Relaxed structures from a DFT study of an adlayer of atomic F on Ni(111)

They can include metastable forms and reference structures, such as a clean host or a free molecule. Learned potentials proposed many of the starting structures, and made any amorphous part.

A slab (FNi64, net moment 40.2 μB), relaxed in rev-vdW-DF2 with the first 32 atoms held:
65
Lattice="9.8909 0 0 -4.9455 8.5658 0 0 0 20" pbc="T T F"
Ni 0 0 6
Ni 2.473 0 6
Ni 4.946 0 6
Ni 7.418 0 6
Ni -1.236 2.141 6
Ni 1.236 2.141 6
Ni 3.709 2.141 6
Ni 6.182 2.141 6
Ni -2.473 4.283 6
Ni 0 4.283 6
Ni 2.473 4.283 6
Ni 4.946 4.283 6
Ni -3.709 6.424 6
Ni -1.236 6.424 6
Ni 1.236 6.424 6
Ni 3.709 6.424 6
Ni 0 1.428 8.019
Ni 2.473 1.428 8.019
Ni 4.946 1.428 8.019
Ni 7.418 1.428 8.019
Ni -1.236 3.569 8.019
Ni 1.236 3.569 8.019
Ni 3.709 3.569 8.019
Ni 6.182 3.569 8.019
Ni -2.473 5.71 8.019
Ni 0 5.71 8.019
Ni 2.473 5.71 8.019
Ni 4.946 5.71 8.019
Ni -3.709 7.852 8.019
Ni -1.236 7.852 8.019
Ni 1.236 7.852 8.019
Ni 3.709 7.852 8.019
Ni 1.239 0.713 10.023
Ni 3.715 0.713 10.036
Ni 6.182 0.713 10.035
Ni 8.657 0.713 10.023
Ni 4.948 2.849 10.035
Ni 0.003 2.854 10.021
Ni -1.233 4.994 10.021
Ni 1.237 4.993 10.021
Ni 3.709 4.994 10.023
Ni 6.186 4.993 10.023
Ni -2.468 7.135 10.023
Ni 2.474 7.135 10.023
Ni 4.948 7.135 10.029
Ni 2.492 2.843 10.055
Ni 7.405 2.843 10.055
Ni 0.003 7.155 10.054
Ni -1.217 2.142 12.021
Ni 1.223 2.142 12.021
Ni -2.461 4.295 12.021
Ni 0.002 4.282 12.02
Ni 2.466 4.295 12.021
Ni 4.947 4.32 12.004
Ni -3.705 6.423 12.025
Ni -1.24 6.41 12.021
Ni 1.247 6.408 12.021
Ni 3.714 6.424 12.024
Ni -2.503 8.547 12.005
Ni 2.51 8.545 12.006
Ni -4.942 8.563 12.024
Ni 3.667 2.167 12.067
Ni 6.23 2.164 12.067
Ni 0.006 8.512 12.068
F 4.944 1.429 13.469

A slab (FNi64, net moment 40.2 μB), relaxed in rev-vdW-DF2 with the first 32 atoms held:
65
Lattice="9.8909 0 0 -4.9455 8.5658 0 0 0 20" pbc="T T F"
Ni 0 0 6
Ni 2.473 0 6
Ni 4.946 0 6
Ni 7.418 0 6
Ni -1.236 2.141 6
Ni 1.236 2.141 6
Ni 3.709 2.141 6
Ni 6.182 2.141 6
Ni -2.473 4.283 6
Ni 0 4.283 6
Ni 2.473 4.283 6
Ni 4.946 4.283 6
Ni -3.709 6.424 6
Ni -1.236 6.424 6
Ni 1.236 6.424 6
Ni 3.709 6.424 6
Ni 0 1.428 8.019
Ni 2.473 1.428 8.019
Ni 4.946 1.428 8.019
Ni 7.418 1.428 8.019
Ni -1.236 3.569 8.019
Ni 1.236 3.569 8.019
Ni 3.709 3.569 8.019
Ni 6.182 3.569 8.019
Ni -2.473 5.71 8.019
Ni 0 5.71 8.019
Ni 2.473 5.71 8.019
Ni 4.946 5.71 8.019
Ni -3.709 7.852 8.019
Ni -1.236 7.852 8.019
Ni 1.236 7.852 8.019
Ni 3.709 7.852 8.019
Ni 1.241 0.71 10.025
Ni 6.183 0.71 10.026
Ni 8.657 0.711 10.032
Ni 0.002 2.855 10.025
Ni 2.479 2.854 10.038
Ni 4.945 2.855 10.038
Ni 7.421 2.854 10.026
Ni -1.233 4.996 10.023
Ni 3.712 4.99 10.038
Ni -2.469 7.136 10.023
Ni 0.001 7.134 10.023
Ni 2.473 7.135 10.026
Ni 4.95 7.135 10.025
Ni 3.712 0.73 10.057
Ni 1.255 4.985 10.057
Ni 6.169 4.984 10.057
Ni 7.422 -0.001 12.029
Ni -1.233 2.139 12.028
Ni 1.206 2.122 12.007
Ni 6.219 2.12 12.009
Ni -2.454 4.283 12.024
Ni -0.014 4.284 12.024
Ni -3.698 6.436 12.024
Ni -1.234 6.424 12.024
Ni 1.229 6.436 12.024
Ni 3.711 6.461 12.007
Ni 0.011 8.549 12.024
Ni -4.942 8.564 12.029
Ni -2.477 8.551 12.025
Ni 3.715 2.086 12.073
Ni 2.429 4.309 12.071
Ni 4.995 4.306 12.071
F 3.708 3.568 13.472

A slab (FNi64, net moment 40.3 μB), relaxed in rev-vdW-DF2 with the first 32 atoms held:
65
Lattice="9.8909 0 0 -4.9455 8.5658 0 0 0 20" pbc="T T F"
Ni 0 0 6
Ni 2.473 0 6
Ni 4.946 0 6
Ni 7.418 0 6
Ni -1.236 2.141 6
Ni 1.236 2.141 6
Ni 3.709 2.141 6
Ni 6.182 2.141 6
Ni -2.473 4.283 6
Ni 0 4.283 6
Ni 2.473 4.283 6
Ni 4.946 4.283 6
Ni -3.709 6.424 6
Ni -1.236 6.424 6
Ni 1.236 6.424 6
Ni 3.709 6.424 6
Ni 0 1.428 8.019
Ni 2.473 1.428 8.019
Ni 4.946 1.428 8.019
Ni 7.418 1.428 8.019
Ni -1.236 3.569 8.019
Ni 1.236 3.569 8.019
Ni 3.709 3.569 8.019
Ni 6.182 3.569 8.019
Ni -2.473 5.71 8.019
Ni 0 5.71 8.019
Ni 2.473 5.71 8.019
Ni 4.946 5.71 8.019
Ni -3.709 7.852 8.019
Ni -1.236 7.852 8.019
Ni 1.236 7.852 8.019
Ni 3.709 7.852 8.019
Ni 1.232 0.705 10.041
Ni 3.712 0.713 10.024
Ni 6.192 0.706 10.041
Ni 8.658 0.712 10.03
Ni -0.006 2.85 10.041
Ni 2.474 2.853 10.018
Ni 4.95 2.853 10.018
Ni 7.43 2.851 10.041
Ni -1.233 4.996 10.025
Ni 1.24 4.995 10.024
Ni 3.712 4.997 10.018
Ni 6.184 4.994 10.024
Ni -2.469 7.136 10.026
Ni 0.002 7.136 10.025
Ni 2.474 7.146 10.041
Ni 4.951 7.146 10.041
Ni 3.712 2.142 12.019
Ni 1.271 2.156 12.007
Ni 6.153 2.158 12.007
Ni -2.473 4.294 12.019
Ni 0.006 4.292 12.019
Ni 2.475 4.281 12.019
Ni 4.946 4.28 12.019
Ni -3.697 6.414 12.02
Ni -1.233 6.422 12.026
Ni 1.232 6.415 12.019
Ni 3.714 6.387 12.007
Ni -2.458 8.56 12.02
Ni -0.009 8.561 12.019
Ni -1.236 2.167 12.072
Ni -4.916 8.549 12.077
Ni 2.451 8.553 12.073
F 8.664 0.706 13.522

A slab (F4Ni64, net moment 41.7 μB), relaxed in rev-vdW-DF2 with the first 32 atoms held:
68
Lattice="9.8909 0 0 -4.9455 8.5658 0 0 0 20" pbc="T T F"
Ni 0 0 6
Ni 2.473 0 6
Ni 4.946 0 6
Ni 7.418 0 6
Ni -1.236 2.141 6
Ni 1.236 2.141 6
Ni 3.709 2.141 6
Ni 6.182 2.141 6
Ni -2.473 4.283 6
Ni 0 4.283 6
Ni 2.473 4.283 6
Ni 4.946 4.283 6
Ni -3.709 6.424 6
Ni -1.236 6.424 6
Ni 1.236 6.424 6
Ni 3.709 6.424 6
Ni 0 1.428 8.019
Ni 2.473 1.428 8.019
Ni 4.946 1.428 8.019
Ni 7.418 1.428 8.019
Ni -1.236 3.569 8.019
Ni 1.236 3.569 8.019
Ni 3.709 3.569 8.019
Ni 6.182 3.569 8.019
Ni -2.473 5.71 8.019
Ni 0 5.71 8.019
Ni 2.473 5.71 8.019
Ni 4.946 5.71 8.019
Ni -3.709 7.852 8.019
Ni -1.236 7.852 8.019
Ni 1.236 7.852 8.019
Ni 3.709 7.852 8.019
Ni 1.246 0.713 10.018
Ni 3.708 0.714 10.017
Ni 6.191 0.712 10.017
Ni 8.653 0.714 10.017
Ni 2.478 2.848 10.017
Ni 7.424 2.848 10.017
Ni -1.227 4.995 10.018
Ni 1.235 4.997 10.017
Ni 3.718 4.996 10.018
Ni 6.181 4.997 10.017
Ni 0.006 7.131 10.018
Ni 4.951 7.131 10.017
Ni 0.007 2.851 10.107
Ni 4.952 2.851 10.106
Ni -2.466 7.134 10.108
Ni 2.48 7.135 10.108
Ni -2.469 4.281 11.957
Ni 2.477 4.281 11.957
Ni -4.941 8.564 11.957
Ni 0.004 8.564 11.957
Ni -1.208 2.151 12.066
Ni 1.221 2.151 12.068
Ni 3.738 2.151 12.066
Ni 6.165 2.151 12.067
Ni 0.006 4.253 12.067
Ni 4.951 4.253 12.066
Ni -3.681 6.434 12.067
Ni -1.252 6.433 12.068
Ni 1.265 6.434 12.067
Ni 3.693 6.433 12.068
Ni -2.467 8.537 12.067
Ni 2.478 8.537 12.067
F 2.475 1.426 13.491
F 7.422 1.425 13.49
F 0.002 5.71 13.491
F 4.948 5.712 13.491

A slab (F4Ni64, net moment 41.7 μB), relaxed in rev-vdW-DF2 with the first 32 atoms held:
68
Lattice="9.8909 0 0 -4.9455 8.5658 0 0 0 20" pbc="T T F"
Ni 0 0 6
Ni 2.473 0 6
Ni 4.946 0 6
Ni 7.418 0 6
Ni -1.236 2.141 6
Ni 1.236 2.141 6
Ni 3.709 2.141 6
Ni 6.182 2.141 6
Ni -2.473 4.283 6
Ni 0 4.283 6
Ni 2.473 4.283 6
Ni 4.946 4.283 6
Ni -3.709 6.424 6
Ni -1.236 6.424 6
Ni 1.236 6.424 6
Ni 3.709 6.424 6
Ni 0 1.428 8.019
Ni 2.473 1.428 8.019
Ni 4.946 1.428 8.019
Ni 7.418 1.428 8.019
Ni -1.236 3.569 8.019
Ni 1.236 3.569 8.019
Ni 3.709 3.569 8.019
Ni 6.182 3.569 8.019
Ni -2.473 5.71 8.019
Ni 0 5.71 8.019
Ni 2.473 5.71 8.019
Ni 4.946 5.71 8.019
Ni -3.709 7.852 8.019
Ni -1.236 7.852 8.019
Ni 1.236 7.852 8.019
Ni 3.709 7.852 8.019
Ni 3.712 0.709 10.015
Ni 8.656 0.713 10.015
Ni 2.474 2.854 10.015
Ni 7.421 2.851 10.016
Ni 1.239 4.992 10.015
Ni 6.183 4.995 10.015
Ni 0.001 7.137 10.015
Ni 4.948 7.134 10.015
Ni 1.262 0.722 10.07
Ni 6.173 0.702 10.052
Ni -0.009 2.844 10.052
Ni 4.971 2.864 10.07
Ni -1.211 5.005 10.069
Ni 3.7 4.985 10.052
Ni -2.481 7.127 10.052
Ni 2.498 7.146 10.07
Ni 0.011 0 11.981
Ni 4.958 0 12.03
Ni -1.224 2.142 12.029
Ni 3.72 2.142 11.981
Ni -2.462 4.283 11.981
Ni 2.485 4.283 12.029
Ni -3.697 6.425 12.029
Ni 1.247 6.424 11.981
Ni 2.448 0.016 12.064
Ni 1.246 2.102 12.065
Ni 6.157 2.157 12.064
Ni 4.955 4.244 12.065
Ni -0.025 4.299 12.064
Ni -1.227 6.386 12.064
Ni 3.684 6.44 12.064
Ni 2.482 8.527 12.065
F 7.421 1.426 13.481
F 1.239 3.567 13.48
F 4.948 5.709 13.482
F -1.233 7.851 13.482

A slab (F4Ni64, net moment 41.6 μB), relaxed in rev-vdW-DF2 with the first 32 atoms held:
68
Lattice="9.8909 0 0 -4.9455 8.5658 0 0 0 20" pbc="T T F"
Ni 0 0 6
Ni 2.473 0 6
Ni 4.946 0 6
Ni 7.418 0 6
Ni -1.236 2.141 6
Ni 1.236 2.141 6
Ni 3.709 2.141 6
Ni 6.182 2.141 6
Ni -2.473 4.283 6
Ni 0 4.283 6
Ni 2.473 4.283 6
Ni 4.946 4.283 6
Ni -3.709 6.424 6
Ni -1.236 6.424 6
Ni 1.236 6.424 6
Ni 3.709 6.424 6
Ni 0 1.428 8.019
Ni 2.473 1.428 8.019
Ni 4.946 1.428 8.019
Ni 7.418 1.428 8.019
Ni -1.236 3.569 8.019
Ni 1.236 3.569 8.019
Ni 3.709 3.569 8.019
Ni 6.182 3.569 8.019
Ni -2.473 5.71 8.019
Ni 0 5.71 8.019
Ni 2.473 5.71 8.019
Ni 4.946 5.71 8.019
Ni -3.709 7.852 8.019
Ni -1.236 7.852 8.019
Ni 1.236 7.852 8.019
Ni 3.709 7.852 8.019
Ni 1.245 0.711 10.021
Ni 3.709 0.71 10.015
Ni 6.186 0.73 10.034
Ni 8.654 0.711 10.002
Ni 2.477 2.849 10.018
Ni 7.42 2.854 10.015
Ni -1.247 4.986 10.05
Ni 1.232 4.998 10.016
Ni 3.732 4.989 10.043
Ni 6.184 4.997 10.032
Ni 0 7.131 10.017
Ni 4.95 7.132 10.016
Ni 0.023 2.862 10.073
Ni 4.938 2.862 10.084
Ni -2.468 7.135 10.102
Ni 2.473 7.113 10.069
Ni 4.97 0 11.974
Ni 7.425 0.001 12.008
Ni 9.865 0.019 11.971
Ni 3.721 2.135 12.04
Ni 8.673 2.105 11.995
Ni -2.444 4.264 12.024
Ni 2.464 4.282 11.963
Ni 1.206 2.148 12.068
Ni 6.208 2.074 12.067
Ni 0.01 4.241 12.058
Ni 4.904 4.261 12.092
Ni -1.253 6.44 12.062
Ni 1.265 6.444 12.058
Ni -3.693 6.462 12.059
Ni 3.673 6.461 12.062
Ni -2.467 8.541 12.063
F 2.479 1.422 13.486
F 6.351 3.462 13.484
F -0.003 5.707 13.478
F 4.931 5.876 13.487

A slab (F4Ni64, net moment 41.7 μB), relaxed in rev-vdW-DF2 with the first 32 atoms held:
68
Lattice="9.8909 0 0 -4.9455 8.5658 0 0 0 20" pbc="T T F"
Ni 0 0 6
Ni 2.473 0 6
Ni 4.946 0 6
Ni 7.418 0 6
Ni -1.236 2.141 6
Ni 1.236 2.141 6
Ni 3.709 2.141 6
Ni 6.182 2.141 6
Ni -2.473 4.283 6
Ni 0 4.283 6
Ni 2.473 4.283 6
Ni 4.946 4.283 6
Ni -3.709 6.424 6
Ni -1.236 6.424 6
Ni 1.236 6.424 6
Ni 3.709 6.424 6
Ni 0 1.428 8.019
Ni 2.473 1.428 8.019
Ni 4.946 1.428 8.019
Ni 7.418 1.428 8.019
Ni -1.236 3.569 8.019
Ni 1.236 3.569 8.019
Ni 3.709 3.569 8.019
Ni 6.182 3.569 8.019
Ni -2.473 5.71 8.019
Ni 0 5.71 8.019
Ni 2.473 5.71 8.019
Ni 4.946 5.71 8.019
Ni -3.709 7.852 8.019
Ni -1.236 7.852 8.019
Ni 1.236 7.852 8.019
Ni 3.709 7.852 8.019
Ni 1.248 0.711 10.01
Ni 3.719 0.713 10.03
Ni 6.179 0.711 10.03
Ni 8.65 0.713 10.01
Ni 2.479 2.85 10.016
Ni 7.421 2.85 10.017
Ni -1.232 5.005 10.021
Ni 1.24 5.007 10.021
Ni 3.718 4.992 10.017
Ni 6.181 4.994 10.017
Ni 0.004 7.136 10.008
Ni 4.951 7.13 10.016
Ni 0.005 2.833 10.067
Ni 4.951 2.853 10.1
Ni -2.477 7.136 10.087
Ni 2.488 7.136 10.087
Ni 0.004 0 11.955
Ni -2.445 4.293 11.972
Ni 0.004 4.27 11.998
Ni 2.453 4.293 11.971
Ni -2.491 8.542 12.039
Ni 2.503 8.54 12.038
Ni 0.003 8.553 12.009
Ni -1.204 2.163 12.056
Ni 1.214 2.163 12.056
Ni 3.731 2.161 12.057
Ni 6.17 2.16 12.058
Ni 4.952 4.255 12.063
Ni -3.678 6.428 12.057
Ni -1.232 6.4 12.069
Ni 1.244 6.399 12.069
Ni 3.69 6.429 12.057
F 2.489 1.416 13.472
F 7.407 1.414 13.472
F 4.948 5.701 13.482
F 0.006 7.175 13.516

A slab (F6Ni64, net moment 42.3 μB), relaxed in rev-vdW-DF2 with the first 32 atoms held:
70
Lattice="9.8909 0 0 -4.9455 8.5658 0 0 0 20" pbc="T T F"
Ni 0 0 6
Ni 2.473 0 6
Ni 4.946 0 6
Ni 7.418 0 6
Ni -1.236 2.141 6
Ni 1.236 2.141 6
Ni 3.709 2.141 6
Ni 6.182 2.141 6
Ni -2.473 4.283 6
Ni 0 4.283 6
Ni 2.473 4.283 6
Ni 4.946 4.283 6
Ni -3.709 6.424 6
Ni -1.236 6.424 6
Ni 1.236 6.424 6
Ni 3.709 6.424 6
Ni 0 1.428 8.019
Ni 2.473 1.428 8.019
Ni 4.946 1.428 8.019
Ni 7.418 1.428 8.019
Ni -1.236 3.569 8.019
Ni 1.236 3.569 8.019
Ni 3.709 3.569 8.019
Ni 6.182 3.569 8.019
Ni -2.473 5.71 8.019
Ni 0 5.71 8.019
Ni 2.473 5.71 8.019
Ni 4.946 5.71 8.019
Ni -3.709 7.852 8.019
Ni -1.236 7.852 8.019
Ni 1.236 7.852 8.019
Ni 3.709 7.852 8.019
Ni 1.24 0.707 10.03
Ni 6.179 0.708 10.007
Ni 0.006 2.854 10.021
Ni 4.939 2.851 10.01
Ni 7.434 2.852 10.041
Ni -1.241 4.997 9.997
Ni 1.241 4.988 10.027
Ni 3.715 4.99 10.023
Ni -2.468 7.135 10.028
Ni 2.474 7.138 10.015
Ni 3.708 0.708 10.095
Ni 8.66 0.694 10.062
Ni 2.465 2.848 10.07
Ni 6.172 4.991 10.077
Ni 0.003 7.135 10.053
Ni 4.937 7.14 10.065
Ni 7.411 0.024 12.039
Ni 1.252 2.16 12.039
Ni 6.204 2.155 11.96
Ni 8.624 2.157 12.03
Ni -0.009 4.287 12.007
Ni 2.449 4.258 12.032
Ni -1.22 6.415 12.019
Ni 1.222 6.42 12.005
Ni 3.724 6.423 12.028
Ni 6.178 6.378 12.04
Ni 4.949 0.013 12.078
Ni 3.72 2.121 12.078
Ni -2.469 4.276 12.056
Ni 4.987 4.262 12.061
Ni 4.912 8.542 12.079
Ni -2.42 8.564 12.055
F 2.493 5.73 13.439
F -0.014 1.6 13.468
F -1.209 5.002 13.501
F -3.546 7.736 13.47
F 4.19 3.291 13.563
F 1.253 8.487 13.57

A slab (F6Ni64, net moment 42.4 μB), relaxed in rev-vdW-DF2 with the first 32 atoms held:
70
Lattice="9.8909 0 0 -4.9455 8.5658 0 0 0 20" pbc="T T F"
Ni 0 0 6
Ni 2.473 0 6
Ni 4.946 0 6
Ni 7.418 0 6
Ni -1.236 2.141 6
Ni 1.236 2.141 6
Ni 3.709 2.141 6
Ni 6.182 2.141 6
Ni -2.473 4.283 6
Ni 0 4.283 6
Ni 2.473 4.283 6
Ni 4.946 4.283 6
Ni -3.709 6.424 6
Ni -1.236 6.424 6
Ni 1.236 6.424 6
Ni 3.709 6.424 6
Ni 0 1.428 8.019
Ni 2.473 1.428 8.019
Ni 4.946 1.428 8.019
Ni 7.418 1.428 8.019
Ni -1.236 3.569 8.019
Ni 1.236 3.569 8.019
Ni 3.709 3.569 8.019
Ni 6.182 3.569 8.019
Ni -2.473 5.71 8.019
Ni 0 5.71 8.019
Ni 2.473 5.71 8.019
Ni 4.946 5.71 8.019
Ni -3.709 7.852 8.019
Ni -1.236 7.852 8.019
Ni 1.236 7.852 8.019
Ni 3.709 7.852 8.019
Ni 1.24 0.708 10.024
Ni 6.177 0.712 9.998
Ni 8.667 0.7 10.041
Ni 4.95 2.849 10.026
Ni 0.002 2.858 10.015
Ni -1.241 4.995 9.998
Ni 1.249 4.983 10.04
Ni 3.712 4.991 10.024
Ni -2.468 7.132 10.026
Ni 2.475 7.141 10.015
Ni 3.699 0.709 10.076
Ni 2.465 2.856 10.063
Ni 7.421 2.852 10.058
Ni 6.171 4.992 10.077
Ni 0.002 7.135 10.058
Ni 4.937 7.139 10.063
Ni 7.412 0.011 12.008
Ni 3.703 2.101 12.043
Ni 6.207 2.136 12.027
Ni 1.244 2.155 12.028
Ni 8.64 2.161 12.013
Ni -0.005 4.294 12.007
Ni -1.211 6.417 12.026
Ni 1.222 6.443 12.014
Ni 3.718 6.438 12.028
Ni 6.176 6.384 12.044
Ni -2.429 8.554 12.05
Ni 2.445 4.263 12.066
Ni 4.989 4.271 12.05
Ni 7.419 4.279 12.057
Ni 4.917 8.546 12.066
Ni 0.001 8.56 12.057
F 6.191 0.701 13.502
F -0.019 1.589 13.465
F 3.895 3.439 13.482
F -1.223 4.982 13.503
F 2.453 5.875 13.466
F -3.518 7.719 13.483

A slab (F8Ni64, net moment 43.5 μB), relaxed in rev-vdW-DF2 with the first 32 atoms held:
72
Lattice="9.8909 0 0 -4.9455 8.5658 0 0 0 20" pbc="T T F"
Ni 0 0 6
Ni 2.473 0 6
Ni 4.946 0 6
Ni 7.418 0 6
Ni -1.236 2.141 6
Ni 1.236 2.141 6
Ni 3.709 2.141 6
Ni 6.182 2.141 6
Ni -2.473 4.283 6
Ni 0 4.283 6
Ni 2.473 4.283 6
Ni 4.946 4.283 6
Ni -3.709 6.424 6
Ni -1.236 6.424 6
Ni 1.236 6.424 6
Ni 3.709 6.424 6
Ni 0 1.428 8.019
Ni 2.473 1.428 8.019
Ni 4.946 1.428 8.019
Ni 7.418 1.428 8.019
Ni -1.236 3.569 8.019
Ni 1.236 3.569 8.019
Ni 3.709 3.569 8.019
Ni 6.182 3.569 8.019
Ni -2.473 5.71 8.019
Ni 0 5.71 8.019
Ni 2.473 5.71 8.019
Ni 4.946 5.71 8.019
Ni -3.709 7.852 8.019
Ni -1.236 7.852 8.019
Ni 1.236 7.852 8.019
Ni 3.709 7.852 8.019
Ni 1.242 0.709 10.049
Ni 6.181 0.719 10.012
Ni 4.934 2.839 10.025
Ni 7.444 2.844 10.003
Ni -1.241 4.994 10.011
Ni 1.243 4.993 10.015
Ni 3.717 4.993 9.999
Ni 6.183 5.005 10.033
Ni 0.009 7.136 10.034
Ni 2.471 7.139 10.013
Ni 3.703 0.715 10.108
Ni 8.673 0.7 10.078
Ni 0.023 2.847 10.074
Ni 2.465 2.846 10.081
Ni 4.941 7.15 10.056
Ni -2.452 7.152 10.058
Ni 4.971 0.002 12.043
Ni 6.209 2.144 11.977
Ni 8.609 2.171 12.048
Ni -0.001 4.287 12.02
Ni 2.466 4.284 12.012
Ni 4.976 4.313 11.989
Ni 7.407 4.287 12.002
Ni -1.238 6.401 12.029
Ni 1.236 6.428 12.005
Ni 3.723 6.421 12.007
Ni 6.187 6.355 12.012
Ni 2.465 8.563 12.023
Ni 1.236 2.195 12.111
Ni 3.812 2.172 12.128
Ni -2.415 8.5 12.109
Ni 4.899 8.511 12.115
F 2.572 5.698 13.431
F -0.12 1.448 13.468
F 2.54 1.407 13.455
F 7.274 2.984 13.485
F -0.373 5.49 13.515
F -3.721 7.591 13.485
F 1.249 8.373 13.537
F 4.349 3.442 13.556

A slab (F8Ni64, net moment 43.5 μB), relaxed in rev-vdW-DF2 with the first 32 atoms held:
72
Lattice="9.8909 0 0 -4.9455 8.5658 0 0 0 20" pbc="T T F"
Ni 0 0 6
Ni 2.473 0 6
Ni 4.946 0 6
Ni 7.418 0 6
Ni -1.236 2.141 6
Ni 1.236 2.141 6
Ni 3.709 2.141 6
Ni 6.182 2.141 6
Ni -2.473 4.283 6
Ni 0 4.283 6
Ni 2.473 4.283 6
Ni 4.946 4.283 6
Ni -3.709 6.424 6
Ni -1.236 6.424 6
Ni 1.236 6.424 6
Ni 3.709 6.424 6
Ni 0 1.428 8.019
Ni 2.473 1.428 8.019
Ni 4.946 1.428 8.019
Ni 7.418 1.428 8.019
Ni -1.236 3.569 8.019
Ni 1.236 3.569 8.019
Ni 3.709 3.569 8.019
Ni 6.182 3.569 8.019
Ni -2.473 5.71 8.019
Ni 0 5.71 8.019
Ni 2.473 5.71 8.019
Ni 4.946 5.71 8.019
Ni -3.709 7.852 8.019
Ni -1.236 7.852 8.019
Ni 1.236 7.852 8.019
Ni 3.709 7.852 8.019
Ni 1.234 0.705 10.042
Ni 3.698 0.727 10.048
Ni 6.187 0.721 10.025
Ni 8.663 0.71 10.009
Ni 2.484 2.847 10.034
Ni 7.414 2.846 10.025
Ni -1.235 4.996 10.035
Ni 1.253 4.988 10.021
Ni 6.168 4.988 10.035
Ni -2.447 7.149 10.048
Ni -0.002 7.139 10.043
Ni 4.954 7.128 10.01
Ni 4.949 2.847 10.066
Ni 0.002 2.857 10.069
Ni 3.73 5.001 10.056
Ni 2.463 7.137 10.056
Ni -1.189 2.14 12.032
Ni 1.192 2.14 12.04
Ni 0.019 4.243 12.036
Ni -2.42 4.279 11.982
Ni 2.45 4.312 11.992
Ni -3.699 6.416 11.989
Ni 1.268 6.431 12.029
Ni 3.718 6.437 12.045
Ni 0.017 8.524 11.998
Ni 2.471 8.536 12.016
Ni 4.942 8.539 12.006
Ni 3.682 2.14 12.079
Ni 6.206 2.139 12.072
Ni 4.956 4.343 12.123
Ni -1.235 6.436 12.074
Ni -2.496 8.553 12.105
F 4.89 1.221 13.451
F 1.99 1.266 13.545
F 7.686 1.307 13.46
F 3.541 3.76 13.479
F 6.347 3.858 13.486
F 0.167 5.615 13.468
F -2.54 6.91 13.514
F 4.321 7.486 13.546

A slab (F8Ni64, net moment 43.4 μB), relaxed in rev-vdW-DF2 with the first 32 atoms held:
72
Lattice="9.8909 0 0 -4.9455 8.5658 0 0 0 20" pbc="T T F"
Ni 0 0 6
Ni 2.473 0 6
Ni 4.946 0 6
Ni 7.418 0 6
Ni -1.236 2.141 6
Ni 1.236 2.141 6
Ni 3.709 2.141 6
Ni 6.182 2.141 6
Ni -2.473 4.283 6
Ni 0 4.283 6
Ni 2.473 4.283 6
Ni 4.946 4.283 6
Ni -3.709 6.424 6
Ni -1.236 6.424 6
Ni 1.236 6.424 6
Ni 3.709 6.424 6
Ni 0 1.428 8.019
Ni 2.473 1.428 8.019
Ni 4.946 1.428 8.019
Ni 7.418 1.428 8.019
Ni -1.236 3.569 8.019
Ni 1.236 3.569 8.019
Ni 3.709 3.569 8.019
Ni 6.182 3.569 8.019
Ni -2.473 5.71 8.019
Ni 0 5.71 8.019
Ni 2.473 5.71 8.019
Ni 4.946 5.71 8.019
Ni -3.709 7.852 8.019
Ni -1.236 7.852 8.019
Ni 1.236 7.852 8.019
Ni 3.709 7.852 8.019
Ni 1.224 0.708 10.025
Ni 3.707 0.729 10.035
Ni 6.187 0.723 10.032
Ni 8.661 0.71 10.012
Ni 2.482 2.845 10.037
Ni 7.414 2.848 10.03
Ni -1.235 4.994 10.039
Ni 1.251 4.988 10.021
Ni 6.169 4.988 10.036
Ni -2.451 7.144 10.041
Ni 4.958 7.127 10.018
Ni 4.952 2.849 10.058
Ni 0.003 2.858 10.074
Ni 3.728 5.001 10.053
Ni -0.009 7.137 10.053
Ni 2.461 7.137 10.056
Ni 2.452 0.009 12.023
Ni -1.188 2.138 12.038
Ni 0.023 4.241 12.044
Ni -2.411 4.279 11.987
Ni 2.447 4.307 11.989
Ni -3.692 6.432 12.006
Ni 1.259 6.428 12.031
Ni 3.72 6.433 12.042
Ni 0.007 8.521 12.005
Ni 2.468 8.531 12.018
Ni 4.948 8.536 12.013
Ni 1.199 2.124 12.052
Ni 3.683 2.136 12.076
Ni 6.202 2.133 12.083
Ni 4.946 4.343 12.107
Ni -1.251 6.458 12.096
F 6.316 3.748 13.449
F 1.921 1.129 13.542
F 4.867 1.205 13.459
F 7.709 1.281 13.466
F 3.525 3.724 13.472
F 0.245 5.571 13.484
F 4.321 7.472 13.546
F -2.544 6.5 13.561

A slab (F8Ni64, net moment 43.7 μB), relaxed in rev-vdW-DF2 with the first 32 atoms held:
72
Lattice="9.8909 0 0 -4.9455 8.5658 0 0 0 20" pbc="T T F"
Ni 0 0 6
Ni 2.473 0 6
Ni 4.946 0 6
Ni 7.418 0 6
Ni -1.236 2.141 6
Ni 1.236 2.141 6
Ni 3.709 2.141 6
Ni 6.182 2.141 6
Ni -2.473 4.283 6
Ni 0 4.283 6
Ni 2.473 4.283 6
Ni 4.946 4.283 6
Ni -3.709 6.424 6
Ni -1.236 6.424 6
Ni 1.236 6.424 6
Ni 3.709 6.424 6
Ni 0 1.428 8.019
Ni 2.473 1.428 8.019
Ni 4.946 1.428 8.019
Ni 7.418 1.428 8.019
Ni -1.236 3.569 8.019
Ni 1.236 3.569 8.019
Ni 3.709 3.569 8.019
Ni 6.182 3.569 8.019
Ni -2.473 5.71 8.019
Ni 0 5.71 8.019
Ni 2.473 5.71 8.019
Ni 4.946 5.71 8.019
Ni -3.709 7.852 8.019
Ni -1.236 7.852 8.019
Ni 1.236 7.852 8.019
Ni 3.709 7.852 8.019
Ni 1.241 0.712 10.016
Ni 6.194 0.721 10.032
Ni 4.957 2.824 10.045
Ni 2.487 2.86 10.04
Ni 7.425 2.852 10.033
Ni -1.231 4.989 10
Ni 1.245 5.006 10.024
Ni 3.724 4.993 10.005
Ni 6.184 5.012 10.029
Ni 0.002 7.134 10.013
Ni 3.7 0.704 10.079
Ni 8.664 0.692 10.052
Ni 0.015 2.851 10.062
Ni -2.466 7.147 10.079
Ni 4.957 7.116 10.063
Ni 2.47 7.15 10.062
Ni -1.167 2.162 12.024
Ni 1.224 2.173 12.03
Ni 0.009 4.237 12.026
Ni -2.446 4.264 11.978
Ni 2.485 4.282 12.004
Ni 4.95 4.277 11.979
Ni -1.231 6.421 12.013
Ni 1.242 6.402 12.035
Ni 3.723 6.398 12.033
Ni -0.016 8.559 12.01
Ni 4.932 8.559 12.009
Ni 3.748 2.151 12.085
Ni 6.196 2.155 12.088
Ni 6.167 6.349 12.143
Ni -2.441 8.541 12.096
Ni 2.53 8.558 12.08
F -0.134 5.548 13.446
F 1.154 7.951 13.441
F 2.409 1.599 13.472
F 7.591 1.614 13.482
F 4.969 2.989 13.503
F 2.926 5.433 13.523
F -3.872 7.88 13.473
F -2.954 5.212 13.559
